Relaxed crystal structures

MgGeO3 (R-3c), relaxed in r2SCAN:
{"group": "R-3c", "cell": {"a": 5.12, "c": 14.389}, "sites": [["Mg", "6b", 0, 0, 0], ["Ge", "6a", 0, 0, 0.25], ["O", "18e", 0.3337, 0, 0.25]]}

MgGeO3 (Cc), relaxed in r2SCAN:
{"group": "Cc", "cell": {"a": 9.674, "b": 5.897, "c": 5.213, "beta": 110.48}, "sites": [["Mg", "4a", 0.827, 0.1105, 0.273], ["Ge", "4a", 0.1498, 0.1314, 0.1531], ["O", "4a", 0.2245, 0.1087, 0.5238], ["O", "4a", 0.7141, 0.1371, 0.5307], ["O", "4a", -0.0362, 0.0945, 0.0669]]}

MgGeO3 (P63/mmc), relaxed in r2SCAN:
{"group": "P6_3/mmc", "cell": {"a": 3.281, "c": 11.16}, "sites": [["Mg", "2a", 0, 0, 0], ["Ge", "2c", "1/3", "2/3", 0.25], ["O", "2b", 0, 0, 0.25], ["O", "4f", "1/3", "2/3", 0.0914]]}

MgGeO3 (Pmma), relaxed in r2SCAN:
{"group": "Pmma", "cell": {"a": 9.008, "b": 5.935, "c": 5.153}, "sites": [["Mg", "2c", 0, 0, 0.5], ["Mg", "2d", 0, 0.5, 0.5], ["Ge", "4k", 0.25, 0.2062, 0.1157], ["O", "4k", 0.25, 0.3738, 0.8189], ["O", "8l", 0.0915, 0.2494, 0.3014]]}
